Relaxed point defects in NbRhP (Pnma)

Each is one defect in a periodic cell, named by the atoms that it adds and removes. Nearby atoms may have rearranged, and its site needn't be the most stable one. Unless it was free, the lattice is the bulk crystal's, which may come from another functional.

One interstitial Be atom (BeNb24P24Rh24), relaxed in r2SCAN with the lattice free:
73
Lattice="6.3646 0 7.1563 6.3491 0 -7.1429 0 11.3488 0" pbc="T T T"
Nb 6.525 0.993 -5.966
Nb 6.525 4.666 -5.966
Nb 6.552 8.504 -5.998
P 7.849 6.607 -4.455
P 7.849 10.401 -4.455
P 7.872 2.83 -4.447
Rh 5.442 2.83 -3.988
Rh 5.424 6.599 -4.031
Rh 5.424 10.409 -4.031
Rh 7.264 0.949 -3.137
Rh 7.264 4.71 -3.137
Rh 7.279 8.504 -3.128
P 4.856 0.935 -2.696
P 4.856 4.724 -2.696
P 4.865 8.504 -2.712
Nb 2.995 2.83 -2.381
Nb 9.309 2.83 -2.361
Nb 3.002 6.621 -2.386
Nb 9.307 6.562 -2.371
Nb 3.002 10.387 -2.386
Nb 9.307 10.446 -2.371
Nb 6.142 2.83 -1.189
Nb 6.17 6.61 -1.176
Nb 6.17 10.398 -1.176
P 8.009 0.934 -0.892
P 1.751 0.981 -0.935
P 1.751 4.679 -0.935
P 8.009 4.725 -0.892
P 1.793 8.504 -0.852
P 8.029 8.504 -0.898
Rh 4.133 0.936 -0.462
Rh 4.133 4.723 -0.462
Rh 10.483 8.504 -0.502
Rh 10.393 1.012 -0.407
Rh 10.393 4.647 -0.407
Rh 4.174 8.504 -0.442
Rh 2.228 2.83 0.445
Rh 2.207 6.572 0.434
Rh 2.207 10.436 0.434
Rh 8.504 2.83 0.458
Rh 8.61 6.621 0.47
Rh 8.61 10.387 0.47
P 4.682 2.83 0.893
P 11 2.83 0.943
P 4.652 6.609 0.92
P 10.996 6.584 0.917
P 4.652 10.399 0.92
P 10.996 10.424 0.917
Nb 6.523 0.899 1.182
Nb 6.523 4.76 1.182
Nb 6.564 8.504 1.204
Nb 3.341 8.504 2.316
Nb 3.371 0.933 2.363
Nb 9.737 0.979 2.374
Nb 3.371 4.726 2.363
Nb 9.737 4.68 2.374
Nb 9.732 8.504 2.385
P 7.84 2.83 2.677
P 7.861 6.627 2.712
P 7.861 10.381 2.712
Rh 5.418 2.83 3.123
Rh 5.42 6.606 3.162
Rh 5.42 10.402 3.162
Rh 7.325 0.959 3.973
Rh 7.325 4.7 3.973
Rh 7.266 8.504 4.079
P 4.718 8.504 4.341
P 4.822 0.982 4.449
P 4.822 4.677 4.449
Be 6.148 8.504 5.938
Nb 6.155 2.83 5.955
Nb 6.118 6.271 6.007
Nb 6.118 10.737 6.007
